Relaxed structures: C2 Ni5Ge3(100) on Fm-3m BaS(100)

1 cell of Ni5Ge3(100) on 2 of BaS(100), with [010] along [001]; the film is strained by +1.6% and −4.1% in the plane and +1.3% along its normal. The learned potential PET-MAD placed the film on the substrate, for up to three pairs of terminations. DFT then relaxed up to 6 Å on each side of the interface, with the rest of the substrate held and the rest of the film rigid, and the same atoms of each slab alone.

The interface (12 Ba, 18 Ge, 30 Ni and 12 S atoms), relaxed in r2SCAN+rVV10:
72
Lattice="4.517 4.517 0 -4.517 4.517 0 0 0 44.8" pbc="T T F"
S 0.002 0.002 6.938
Ba -2.255 2.259 6.932
S 0.002 4.519 6.938
Ba -2.255 6.776 6.932
Ba 0.004 0.004 10.072
S -2.257 2.264 10.064
S 2.26 2.264 10.064
Ba 0.004 4.521 10.072
S 0 0 13.28
Ba -2.259 2.259 13.28
Ba 2.259 2.259 13.28
S 0 4.517 13.28
Ba 0 0 16.474
S -2.259 2.259 16.474
S 2.259 2.259 16.474
Ba 0 4.517 16.474
Ba -2.255 6.775 19.639
S 0.003 0.003 19.665
S -0.01 4.507 19.663
Ba 2.25 6.765 19.666
S 2.235 2.293 22.72
S 2.21 6.788 22.8
Ba -4.485 4.521 22.878
Ba -0.024 4.467 22.865
Ni 2.15 2.575 24.896
Ni 1.955 6.858 25.012
Ge 2.731 4.725 25.706
Ge -0.286 6.24 25.672
Ni 0.016 1.709 25.815
Ni -1.978 4.692 25.803
Ni 0.538 4.04 26.322
Ni 0.38 8.324 26.449
Ge -1.361 2.982 27.246
Ni 2.681 2.987 27.291
Ni 1.351 6.135 27.341
Ge -3.146 5.672 27.56
Ni -0.84 5.152 28.188
Ni 3.658 5.196 28.174
Ge 1.319 4.314 28.82
Ge 0.01 7.543 28.816
Ni 2.259 6.769 29.517
Ni -2.328 6.674 29.575
Ge -0.007 1.549 30.236
Ge -1.681 4.385 30.241
Ni 3.028 4.378 30.467
Ni 0.02 5.843 30.468
Ni 0.831 3.548 31.185
Ni 0.817 8.081 31.153
Ni -1.401 2.756 31.869
Ni -2.864 5.771 31.866
Ge 1.654 5.561 32.111
Ge -1.169 7.253 32.1
Ni -0.523 4.943 32.817
Ni 3.962 4.921 32.805
Ge 0.302 2.73 33.452
Ge -2.868 4.08 33.451
Ni -1.992 6.472 34.147
Ni 2.451 6.386 34.162
Ge 3.189 4.176 34.943
Ge 0.215 5.714 34.942
Ni 0.404 1.206 35.237
Ni -1.353 4.014 35.237
Ni 1.061 3.541 35.567
Ni 0.843 7.833 35.572
Ni 2.001 5.783 36.547
Ni -1.411 6.885 36.536
Ge -0.636 2.497 37.048
Ge -2.635 5.006 37.078
Ni 4.09 4.619 37.354
Ni -0.24 4.801 37.365
Ge 1.869 3.865 37.917
Ge 0.504 7.028 37.918

The strained slab of C2 Ni5Ge3(100) alone (18 Ge and 30 Ni atoms), relaxed in r2SCAN+rVV10:
48
Lattice="4.517 4.517 0 -4.517 4.517 0 0 0 25.92" pbc="T T F"
Ni 2.064 2.405 6.607
Ni 1.97 6.829 6.603
Ge 2.727 4.621 6.855
Ge -0.246 6.162 6.854
Ni -0.175 1.728 7.136
Ni -1.878 4.553 7.136
Ni 0.548 4.028 7.736
Ni 0.344 8.336 7.746
Ge -1.383 2.963 8.721
Ge -3.106 5.759 8.725
Ni 2.709 3.15 8.769
Ni 1.237 6.17 8.764
Ni -0.89 5.171 9.546
Ni 3.728 5.265 9.555
Ge 1.285 4.353 10.21
Ge 0.016 7.592 10.205
Ni 2.135 2.137 10.914
Ni 2.24 6.756 10.912
Ge -0.024 1.559 11.623
Ge -1.706 4.397 11.602
Ni 3.011 4.387 11.833
Ni 0.003 5.852 11.834
Ni 0.8 8.089 12.519
Ni 0.813 3.557 12.551
Ni -1.418 2.764 13.235
Ni -2.881 5.78 13.232
Ge 1.637 5.57 13.477
Ge -1.186 7.262 13.466
Ni 3.945 4.93 14.171
Ni -0.54 4.952 14.183
Ge 0.285 2.739 14.818
Ge -2.886 4.089 14.817
Ni 2.434 6.395 15.528
Ni -2.009 6.481 15.513
Ge 3.172 4.185 16.309
Ge 0.197 5.723 16.308
Ni 0.387 1.215 16.603
Ni -1.371 4.023 16.604
Ni 1.043 3.55 16.933
Ni 0.826 7.842 16.938
Ni 1.984 5.792 17.913
Ni -1.428 6.894 17.902
Ge -0.653 2.506 18.415
Ge -2.653 5.015 18.444
Ni 4.073 4.628 18.72
Ni -0.257 4.81 18.731
Ge 1.851 3.874 19.283
Ge 0.486 7.037 19.284

The interface (12 Ba, 18 Ge, 30 Ni and 12 S atoms), relaxed in r2SCAN+rVV10:
72
Lattice="4.517 4.517 0 -4.517 4.517 0 0 0 44.8" pbc="T T F"
S 0.002 0.002 6.739
Ba -2.255 2.259 6.733
S 0.002 4.519 6.739
Ba -2.255 6.776 6.733
Ba 0.004 0.004 9.873
S -2.257 2.264 9.865
S 2.26 2.264 9.865
Ba 0.004 4.521 9.873
S 0 0 13.082
Ba -2.259 2.259 13.082
Ba 2.259 2.259 13.082
S 0 4.517 13.082
Ba 0 0 16.276
S -2.259 2.259 16.276
S 2.259 2.259 16.276
Ba 0 4.517 16.276
S 4.501 4.515 19.385
S 0.015 4.503 19.537
Ba -2.263 6.747 19.48
Ba 2.25 6.783 19.466
Ba 4.387 4.475 22.453
S -2.281 2.308 22.596
S -2.214 6.734 22.649
Ba 0.055 4.478 22.916
Ni -2.279 2.634 24.823
Ni -1.957 7.027 24.946
Ge -3.002 4.902 25.011
Ge 2.939 4.76 25.459
Ge 0.259 6.506 25.827
Ni -0.01 1.838 25.97
Ni -1.027 4.672 26.088
Ni 1.167 3.807 26.805
Ni -3.13 3.774 27.071
Ni 2.168 6.005 27.243
Ni -1.046 7.812 27.34
Ge -2.55 6.064 27.48
Ge -0.853 3.177 27.794
Ni -0.134 5.457 28.329
Ni -0.118 0.893 28.397
Ge 1.949 4.518 29.043
Ge 0.516 7.725 29.151
Ni -1.766 2.327 29.726
Ni -1.795 6.827 29.67
Ge -1.109 4.533 30.434
Ge 0.585 1.704 30.459
Ni 3.614 4.529 30.683
Ni 0.607 5.994 30.683
Ni -3.114 3.715 31.368
Ni 1.417 3.7 31.4
Ni -0.814 2.907 32.084
Ni -2.277 5.922 32.081
Ge 2.24 5.712 32.327
Ge -0.583 7.405 32.315
Ni 0.078 0.556 33.065
Ni 0.07 5.105 33.079
Ge -2.226 4.21 33.641
Ge 0.917 2.921 33.681
Ni -1.571 1.984 34.34
Ni -1.495 6.518 34.436
Ge 3.786 4.322 35.13
Ge 0.811 5.868 35.217
Ni -0.632 3.979 35.436
Ni 0.733 1.536 35.507
Ni -3.015 3.568 35.75
Ni 1.745 3.711 35.937
Ni 2.761 5.976 36.748
Ni -0.652 7.184 36.71
Ge -1.976 5.363 37.007
Ge 0.061 2.732 37.502
Ni 0.372 5.068 37.468
Ni -4.15 4.814 37.581
Ge 1.229 7.193 38.081

The strained slab of C2 Ni5Ge3(100) alone (18 Ge and 30 Ni atoms), relaxed in r2SCAN+rVV10:
48
Lattice="4.517 4.517 0 -4.517 4.517 0 0 0 26.88" pbc="T T F"
Ge -2.907 4.755 6.705
Ni -2.024 2.622 7.294
Ge 2.824 4.748 7.445
Ni -2.064 6.915 7.364
Ge 0.28 6.621 7.706
Ni 0.137 1.54 8.07
Ni -1.048 4.82 8.132
Ni 1.098 3.776 8.865
Ni -3.203 3.894 9.027
Ni 1.959 6.007 9.411
Ni -1.054 7.871 9.419
Ge -2.522 6.064 9.633
Ge -0.939 3.098 9.658
Ni -0.224 5.34 10.438
Ni -0.149 0.889 10.465
Ge 1.92 4.469 11.122
Ge 0.563 7.681 11.141
Ni -1.744 2.343 11.762
Ni -1.755 6.831 11.76
Ge 0.59 1.693 12.511
Ge -1.104 4.523 12.486
Ni 3.619 4.519 12.735
Ni 0.611 5.984 12.735
Ni -3.109 3.705 13.42
Ni 1.422 3.69 13.453
Ni -0.81 2.897 14.136
Ni -2.273 5.912 14.133
Ge 2.245 5.702 14.379
Ge -0.578 7.395 14.367
Ni 0.083 0.545 15.117
Ni 0.074 5.095 15.131
Ge 0.922 2.91 15.733
Ge -2.222 4.2 15.693
Ni -1.567 1.974 16.392
Ni -1.49 6.508 16.488
Ge 3.791 4.312 17.182
Ge 0.816 5.858 17.27
Ni -0.627 3.969 17.488
Ni 0.738 1.526 17.559
Ni -3.01 3.558 17.802
Ni 1.75 3.701 17.989
Ni 2.765 5.966 18.8
Ni -0.647 7.174 18.762
Ge -1.971 5.353 19.059
Ni 0.377 5.058 19.52
Ge 0.066 2.722 19.554
Ni -4.145 4.804 19.633
Ge 1.234 7.183 20.133

The interface (12 Ba, 18 Ge, 30 Ni and 12 S atoms), relaxed in r2SCAN+rVV10:
72
Lattice="4.517 4.517 0 -4.517 4.517 0 0 0 44.8" pbc="T T F"
S 0.002 0.002 6.927
Ba -2.255 2.259 6.921
S 0.002 4.519 6.927
Ba -2.255 6.776 6.921
Ba 0.004 0.004 10.061
S -2.257 2.264 10.053
S 2.26 2.264 10.053
Ba 0.004 4.521 10.061
S 0 0 13.27
Ba -2.259 2.259 13.27
Ba 2.259 2.259 13.27
S 0 4.517 13.27
Ba 0 0 16.463
S -2.259 2.259 16.463
S 2.259 2.259 16.463
Ba 0 4.517 16.463
Ba 2.241 6.734 19.637
Ba -2.22 6.792 19.635
S -4.475 4.54 19.661
S -0.025 4.476 19.652
S 2.157 6.622 22.783
S -2.112 6.88 22.78
Ba -0.078 4.398 22.857
Ba -4.393 4.59 22.878
Ge 1.891 5.906 25.256
Ge -1.426 7.118 25.255
Ni 3.937 4.87 25.836
Ni -0.377 5.079 25.812
Ge -0.14 2.65 26.095
Ge -2.66 4.637 26.193
Ni 1.72 3.91 26.607
Ni 0.579 7.288 26.587
Ni 2.653 6.157 27.609
Ni -1.624 6.367 27.635
Ni 0.542 1.201 27.979
Ni -1.077 3.94 27.96
Ge 3.528 3.986 28.243
Ge 0.551 5.545 28.266
Ni 1.342 3.334 29.036
Ni 1.242 7.766 29.005
Ge -1.067 2.422 29.726
Ge -2.414 5.607 29.733
Ni -0.221 0.245 30.365
Ni -0.222 4.766 30.369
Ge 2.121 4.116 31.1
Ge 0.426 6.946 31.075
Ni 0.633 2.425 31.323
Ni -2.375 3.89 31.325
Ni -1.565 1.595 32.042
Ni -1.579 6.127 32.009
Ni 3.775 3.818 32.722
Ni 0.721 5.319 32.725
Ge -0.742 3.608 32.968
Ge -3.565 5.3 32.956
Ni -2.909 3.046 33.628
Ni 1.517 2.957 33.619
Ge 2.467 5.348 34.329
Ge -0.797 6.594 34.322
Ni 0.031 4.421 35.038
Ni -4.38 4.536 35.031
Ge 0.614 2.213 35.822
Ni 2.52 3.527 35.759
Ge -2.172 3.943 35.819
Ni 1.018 6.564 35.763
Ni 3.175 5.685 36.791
Ni -1.129 5.895 36.798
Ni -0.603 3.447 37.435
Ni -3.407 5.152 37.431
Ge 0.991 5.109 37.689
Ge -0.555 8.082 37.688
Ni 1.746 2.901 37.917
Ni 1.653 7.324 37.921

The strained slab of C2 Ni5Ge3(100) alone (18 Ge and 30 Ni atoms), relaxed in r2SCAN+rVV10:
48
Lattice="4.517 4.517 0 -4.517 4.517 0 0 0 25.92" pbc="T T F"
Ge 1.847 5.79 6.614
Ge -1.356 7.142 6.613
Ni -0.396 5.053 7.148
Ni 3.938 4.854 7.204
Ge -0.179 2.651 7.349
Ge -2.687 4.638 7.526
Ni 1.681 3.87 8.04
Ni 0.586 7.275 8.013
Ni 2.666 6.13 8.955
Ni -1.604 6.328 8.984
Ni 0.542 1.255 9.295
Ni -1.038 3.898 9.261
Ge 3.563 3.965 9.558
Ge 0.571 5.527 9.611
Ni -3.222 3.264 10.383
Ni 1.379 3.319 10.434
Ge -1.044 2.447 11.08
Ge -2.43 5.609 11.09
Ni -0.233 0.262 11.685
Ni -0.227 4.793 11.702
Ge 0.432 6.968 12.441
Ge 2.126 4.138 12.466
Ni 0.638 2.447 12.69
Ni -2.37 3.912 12.69
Ni -1.559 1.617 13.408
Ni -1.573 6.149 13.375
Ni 3.78 3.84 14.088
Ni 0.726 5.341 14.091
Ge -0.736 3.63 14.334
Ge -3.559 5.322 14.322
Ni 1.523 2.979 14.985
Ni -2.904 3.068 14.994
Ge 2.473 5.37 15.695
Ge -0.791 6.617 15.688
Ni 0.037 4.443 16.404
Ni -4.375 4.558 16.396
Ni 2.525 3.549 17.125
Ni 1.023 6.587 17.129
Ge 0.62 2.236 17.188
Ge -2.167 3.965 17.185
Ni 3.18 5.707 18.157
Ni -1.123 5.917 18.164
Ni -0.597 3.469 18.801
Ni -3.402 5.174 18.797
Ge 0.997 5.131 19.055
Ge -0.549 8.104 19.054
Ni 1.751 2.923 19.283
Ni 1.658 7.346 19.287
